Relaxed structures: Mg3Y3PtSi2

One point defect at a time was put into Mg3Y3PtSi2: Y-on-Mg antisite; Pt-on-Mg antisite; Si interstitial. The perfect cell has 27 atoms. Its lattice was held, and the atoms relaxed.

Mg3Y3PtSi2 (started in P-62m), relaxed in PBEsol:
{"group": "P31m", "cell": {"a": 7.158, "c": 4.219}, "sites": [["Mg", "3c", 0, 0.2415, 0.5], ["Pt", "1a", 0, 0, 0.0001], ["Si", "2b", "1/3", "2/3", 0.4999], ["Y", "3c", 0, 0.5853, 0]]}

A neutral Y-on-Mg antisite in Mg3Y3PtSi2 (P-62m), 27-atom cell, relaxed in r2SCAN:
27
Lattice="7.232 0 4.245 -3.616 6.2631 4.245 -3.616 -6.2631 4.245" pbc="T T T"
Mg -0.853 -1.591 2.123
Mg 1.804 -0.057 2.123
Y -0.85 1.472 2.13
Y -2.076 -3.659 4.209
Y 4.206 -0.032 4.209
Y 1.509 -2.614 4.262
Y -3.021 -0.018 4.291
Pt 0.018 -0.032 4.276
Y 1.526 2.607 4.291
Y -2.14 3.707 4.267
Mg -0.876 1.517 6.332
Si -0.012 -4.184 6.369
Si -3.619 -2.057 6.376
Si 3.629 -2.082 6.369
Mg -0.886 -1.508 6.396
Mg 1.749 0.014 6.396
Si -3.617 2.089 6.36
Si 3.591 2.105 6.376
Si 0 4.177 6.36
Y 1.473 -2.551 8.445
Y -2.995 0.032 8.483
Pt -0.013 0.023 8.48
Y 1.47 2.61 8.483
Mg -0.886 -1.49 10.582
Mg 1.733 0.022 10.582
Mg -0.877 1.518 10.643
Pt 0.011 -0.018 12.71

A neutral Y-on-Mg antisite in Mg3Y3PtSi2 (P-62m), 27-atom cell, relaxed in PBEsol:
27
Lattice="7.1585 0 4.2195 -3.5792 6.1994 4.2195 -3.5792 -6.1994 4.2195" pbc="T T T"
Mg -0.849 -1.577 2.109
Mg 1.79 -0.054 2.109
Y -0.842 1.458 2.115
Y -2.058 -3.62 4.19
Y 1.494 -2.587 4.233
Pt 0.021 -0.037 4.242
Y 4.164 -0.028 4.19
Y -2.115 3.663 4.236
Y -2.985 -0.014 4.259
Y 1.505 2.579 4.259
Si -0.01 -4.139 6.332
Si 3.59 -2.061 6.332
Si -3.585 -2.032 6.337
Mg -0.869 1.504 6.298
Si -3.579 2.066 6.321
Si 3.552 2.089 6.337
Si 0.001 4.132 6.321
Mg -0.883 -1.498 6.358
Mg 1.739 0.015 6.358
Y 1.458 -2.525 8.401
Y -2.966 0.034 8.432
Pt -0.012 0.022 8.432
Y 1.454 2.586 8.432
Mg -0.885 -1.482 10.519
Mg 1.726 0.025 10.519
Mg -0.871 1.509 10.578
Pt 0.014 -0.024 12.64

A neutral Pt-on-Mg antisite in Mg3Y3PtSi2 (P-62m), 27-atom cell, relaxed in r2SCAN:
27
Lattice="7.232 0 4.245 -3.616 6.2631 4.245 -3.616 -6.2631 4.245" pbc="T T T"
Mg -0.891 -1.392 2.125
Mg 1.65 0.075 2.125
Pt -1.005 1.74 2.121
Y 1.489 -2.58 4.243
Y -2.939 0.03 4.196
Y 1.444 2.56 4.196
Y -2.104 3.644 4.222
Y -2.182 -3.702 4.296
Pt 0.034 -0.059 4.302
Y 4.297 0.038 4.296
Si 0.009 -4.191 6.373
Si -3.622 -2.144 6.364
Si 3.625 -2.104 6.373
Mg -0.868 -1.524 6.385
Mg 1.754 -0.01 6.385
Mg -0.864 1.496 6.423
Si -3.61 2.089 6.373
Si 3.668 2.065 6.364
Si -0.004 4.171 6.373
Y 1.522 -2.635 8.508
Y -3.014 -0.026 8.491
Pt 0.008 -0.013 8.494
Y 1.529 2.597 8.491
Mg -0.867 -1.531 10.587
Mg 1.76 -0.015 10.587
Mg -0.859 1.488 10.559
Pt 0.04 -0.069 12.67

A neutral Pt-on-Mg antisite in Mg3Y3PtSi2 (P-62m), 27-atom cell, relaxed in PBEsol:
27
Lattice="7.1585 0 4.2195 -3.5792 6.1994 4.2195 -3.5792 -6.1994 4.2195" pbc="T T T"
Mg -0.888 -1.394 2.113
Mg 1.651 0.073 2.113
Pt -0.981 1.699 2.106
Y 1.473 -2.55 4.218
Y -2.917 0.026 4.174
Y 1.436 2.539 4.174
Y -2.083 3.608 4.201
Y -2.158 -3.664 4.268
Pt 0.022 -0.038 4.263
Y 4.252 0.037 4.268
Si 0.011 -4.147 6.332
Si -3.59 -2.133 6.327
Si 3.586 -2.083 6.332
Mg -0.863 -1.513 6.34
Mg 1.742 -0.009 6.34
Si 3.643 2.043 6.327
Si -3.579 2.071 6.337
Si -0.004 4.135 6.337
Mg -0.861 1.49 6.378
Y -2.978 -0.025 8.438
Pt 0.007 -0.012 8.441
Y 1.51 2.567 8.438
Y 1.505 -2.607 8.453
Mg -0.857 -1.523 10.529
Mg 1.747 -0.019 10.529
Mg -0.855 1.481 10.501
Pt 0.03 -0.052 12.609

A neutral Si interstitial in Mg3Y3PtSi2 (P-62m), 27-atom cell, relaxed in r2SCAN:
28
Lattice="7.232 0 4.245 -3.616 6.2631 4.245 -3.616 -6.2631 4.245" pbc="T T T"
Mg -0.899 1.557 1.73
Mg -0.834 -1.546 2.124
Mg 1.756 -0.051 2.124
Y -2.028 -3.675 4.247
Y 4.196 -0.081 4.247
Y -3.104 -0.047 4.217
Si -0.848 1.469 4.179
Y 1.593 2.664 4.217
Y -2.16 3.742 4.239
Pt -3.586 6.212 4.215
Y 1.613 -2.794 4.311
Pt 0.262 -0.454 4.273
Si 0.028 -4.26 6.391
Si 3.675 -2.154 6.391
Si -3.598 -2.118 6.359
Mg -0.849 -1.547 6.383
Mg 1.764 -0.038 6.383
Si -3.57 2.024 6.365
Si 3.633 2.057 6.359
Si 0.032 4.104 6.365
Mg -0.847 1.467 6.641
Y 1.494 -2.587 8.444
Y -3 -0.06 8.52
Pt 0.042 -0.073 8.531
Y 1.552 2.569 8.52
Mg -0.869 -1.545 10.616
Mg 1.773 -0.02 10.616
Mg -0.836 1.448 10.671

A neutral Si interstitial in Mg3Y3PtSi2 (P-62m), 27-atom cell, relaxed in PBEsol:
28
Lattice="7.1585 0 4.2195 -3.5792 6.1994 4.2195 -3.5792 -6.1994 4.2195" pbc="T T T"
Mg -0.881 1.526 1.734
Mg -0.84 -1.531 2.107
Mg 1.746 -0.039 2.107
Y -2.009 -3.641 4.219
Pt 0.236 -0.409 4.241
Y -3.062 -0.07 4.198
Y 4.158 -0.08 4.219
Si -0.877 1.519 4.176
Y 1.592 2.617 4.198
Y -2.164 3.749 4.212
Y 1.586 -2.746 4.276
Si 0.037 -4.215 6.346
Si -3.569 -2.121 6.344
Si 3.632 -2.139 6.346
Mg -0.843 -1.545 6.346
Mg 1.76 -0.042 6.346
Si -3.51 2.006 6.309
Si 3.621 2.03 6.344
Si 0.018 4.042 6.309
Mg -0.83 1.438 6.625
Y 1.488 -2.577 8.395
Y -2.965 -0.061 8.465
Pt 0.055 -0.095 8.484
Y 1.535 2.537 8.465
Mg -0.872 -1.54 10.55
Mg 1.769 -0.015 10.55
Mg -0.831 1.439 10.582
Pt 0.02 -0.035 12.616
